Relaxed surfaces of Al2SbAs (Pmn21)

Miller indices refer to the conventional cell with roughly a = 4.2 Å, b = 7.2 Å, c = 6.9 Å. A slab's termination, or an adsorbate's site, needn't be the most stable one. Unless it was free, the lattice is the bulk crystal's, which may come from another functional.

A (100) slab (12 Al, 6 As and 6 Sb atoms), relaxed in r2SCAN+rVV10:
24
Lattice="6.852 0 0 0 7.2312 0 0 0 24.6849" pbc="T T F"
Sb 4.147 6.716 6.705
As 0.769 4.076 7.156
Al 6.556 6.176 7.558
Al 3.047 4.578 7.762
Al 3.491 0.67 9.01
Sb 0.829 0.669 9.185
Al 6.729 3.157 9.247
As 4.223 3.037 9.271
Sb 4.245 6.599 11.218
Al 3.296 4.103 11.328
As 0.799 4.168 11.324
Al 0.047 6.516 11.326
Al 3.473 0.715 13.358
As 4.225 3.063 13.361
Al 6.722 3.128 13.357
Sb 0.819 0.632 13.467
Al 3.303 4.074 15.438
As 0.797 4.194 15.414
Sb 4.255 6.562 15.5
Al 0.065 6.561 15.675
Al 6.473 2.653 16.923
Al 3.13 1.055 17.127
As 4.195 3.155 17.529
Sb 0.721 0.515 17.98

A (110) slab (12 Al, 6 As and 6 Sb atoms), relaxed in r2SCAN+rVV10:
24
Lattice="6.852 0 0 0 8.3434 0 0 0 22.7945" pbc="T T F"
Sb 0.635 1.639 6.796
As 0.716 5.633 7.099
Al 3.038 1.693 7.682
Al 2.941 5.616 7.857
Al 0.165 7.753 8.201
Sb 4.323 7.822 8.276
Al 6.82 3.685 8.402
As 4.248 3.65 8.491
As 0.805 3.6 10.764
Al 3.301 3.558 10.813
Sb 0.841 7.866 10.773
Al 3.494 7.947 10.847
Al 0.068 5.626 11.947
As 4.231 1.629 12.031
Al 6.727 1.671 11.981
Sb 4.267 5.706 12.021
As 0.822 1.579 14.304
Al 3.394 1.544 14.392
Sb 0.897 5.75 14.518
Al 3.591 5.819 14.594
Al 6.367 7.956 14.938
Al 6.464 3.537 15.113
As 4.142 7.939 15.695
Sb 4.061 3.59 15.998

A (130) slab (20 Al, 10 As and 10 Sb atoms), relaxed in r2SCAN+rVV10:
40
Lattice="6.852 0 0 0 14.4287 0 0 0 22.8552" pbc="T T F"
Sb 4.141 14.134 6.847
Sb 0.745 2.569 7.018
As 0.769 9.09 7.079
As 4.216 6.658 7.278
Al 6.575 0.252 7.587
Al 3.168 1.93 7.78
Al 3.034 8.69 7.776
Al 6.487 7.152 7.959
Al 0.07 10.378 9.045
Sb 4.271 10.583 9.141
Sb 0.825 12.952 9.232
Al 3.485 13.145 9.25
Al 3.334 5.621 9.323
As 0.822 5.609 9.447
As 4.232 3.309 9.485
Al 6.753 3.299 9.454
Al 3.297 2.076 11.43
Al 0.078 6.839 11.45
Sb 0.841 9.382 11.379
Al 3.504 9.413 11.405
As 4.215 14.18 11.404
Al 6.723 14.176 11.425
As 0.789 2.072 11.451
Sb 4.267 6.87 11.476
As 4.248 10.642 13.408
As 0.806 12.943 13.37
Al 3.327 12.953 13.402
Al 6.76 10.631 13.533
Al 0.059 3.106 13.606
Sb 4.251 3.3 13.623
Sb 0.845 5.669 13.714
Al 3.496 5.874 13.811
Al 3.061 9.1 14.896
Al 6.46 7.562 15.079
Al 6.594 14.322 15.075
Al 3.149 1.571 15.268
As 0.79 9.594 15.577
As 4.195 7.162 15.776
Sb 4.171 13.683 15.837
Sb 0.715 2.118 16.008

A (010) slab (8 Al, 4 As and 4 Sb atoms), relaxed in r2SCAN+rVV10 with the first 8 atoms held:
16
Lattice="4.162 0 0 0 6.852 0 0 0 26.3959" pbc="T T F"
As 2.081 4.155 10.96
Al 2.081 6.652 10.988
As 0 0.729 12.025
Al 0 3.226 11.997
Al 0 6.844 14.371
Sb 0 4.207 14.461
Sb 2.081 0.781 15.755
Al 2.081 3.418 15.844
Sb 0 3.945 6.946
Al 0 6.35 7.756
Sb 2.081 0.833 8.526
Al 2.081 3.538 8.542
As 2.081 4.198 18.231
Al 2.081 6.77 18.281
Al 0 2.913 18.693
As 0 0.662 19.429

A (120) slab (16 Al, 8 As and 8 Sb atoms), relaxed in r2SCAN+rVV10 with the first 12 atoms held:
32
Lattice="6.852 0 0 0 11.0262 0 0 0 24.3286" pbc="T T F"
Al 6.844 2.659 10.19
Sb 4.207 2.718 10.258
As 0.729 9.004 11.148
Al 3.226 8.986 11.127
As 4.155 6.735 11.709
Al 6.652 6.753 11.73
Sb 0.781 1.995 12.599
Al 3.418 2.054 12.667
Al 6.844 10.543 12.919
Sb 4.207 10.602 12.987
Al 3.226 5.844 13.856
As 0.729 5.862 13.877
Sb 0.639 8.605 6.746
Sb 4.072 5.734 7.256
Al 3.036 8.092 7.639
Al 6.494 6.481 7.846
As 0.627 1.156 8.361
Al 2.862 0.827 9.038
As 4.178 9.799 8.966
Al 6.737 9.921 8.966
Sb 0.774 5.169 9.823
Al 3.447 5.263 9.816
As 4.176 3.623 14.401
Al 6.69 3.612 14.488
Al 6.427 7.496 15.264
Sb 0.82 9.8 15.387
Al 3.52 9.794 15.442
Sb 3.996 7.228 16.049
Al 2.971 2.29 16.071
Al 6.381 0.836 16.436
As 0.711 2.919 16.678
As 4.121 0.469 17.138

A (120) slab (32 Al, 16 As and 16 Sb atoms), relaxed in r2SCAN+rVV10:
64
Lattice="6.852 0 0 0 22.0525 0 0 0 25.586" pbc="T T F"
Sb 0.717 19.613 6.784
Sb 4.147 16.804 7.228
Al 3.124 19.156 7.681
Al 6.575 17.485 7.881
As 0.716 1.12 8.324
As 0.779 11.984 8.382
Al 2.941 0.843 9.043
As 4.217 9.602 8.955
Al 6.814 20.932 9.001
Al 3.044 11.689 9.134
As 4.254 20.835 9.054
Sb 0.667 5.353 9.393
Al 6.486 10.214 9.548
Sb 0.826 16.126 9.849
Al 3.486 16.27 9.757
Al 0.176 2.792 10.031
Sb 4.33 2.835 10.073
Al 0.071 13.568 10.113
Sb 4.272 13.759 10.221
Al 3.056 5.123 10.324
Al 3.335 8.956 11.156
As 0.804 19.989 11.173
Al 3.304 19.959 11.209
As 0.814 8.927 11.268
Al 6.733 6.626 11.597
As 4.229 17.699 11.658
As 4.208 6.708 11.767
Al 6.73 17.753 11.766
Sb 0.833 2.055 12.492
Al 3.495 2.116 12.535
Sb 0.851 12.986 12.591
Al 3.51 13.063 12.683
Al 0.084 21.587 12.903
Sb 4.277 21.664 12.995
Al 0.069 10.482 13.051
Sb 4.259 10.542 13.094
As 0.782 5.889 13.819
Al 3.304 16.896 13.82
As 0.803 16.951 13.928
Al 3.307 5.971 13.989
As 4.24 3.67 14.318
Al 6.761 3.641 14.43
As 4.23 14.66 14.413
Al 6.73 14.691 14.377
Al 6.482 7.474 15.262
Sb 0.846 20.891 15.365
Sb 0.904 9.762 15.513
Al 3.497 21.082 15.473
Al 3.602 9.805 15.555
Sb 4.252 18.524 15.737
Al 0.06 18.38 15.829
Al 3.06 2.383 16.038
Sb 4.093 7.245 16.193
Al 6.47 0.908 16.452
Al 6.367 11.754 16.543
As 0.828 13.815 16.532
As 0.791 2.995 16.631
Al 3.388 13.718 16.585
As 4.205 0.613 17.204
As 4.142 11.478 17.262
Al 3.149 17.164 17.705
Al 6.55 15.493 17.905
Sb 0.721 17.846 18.358
Sb 4.143 15.037 18.802
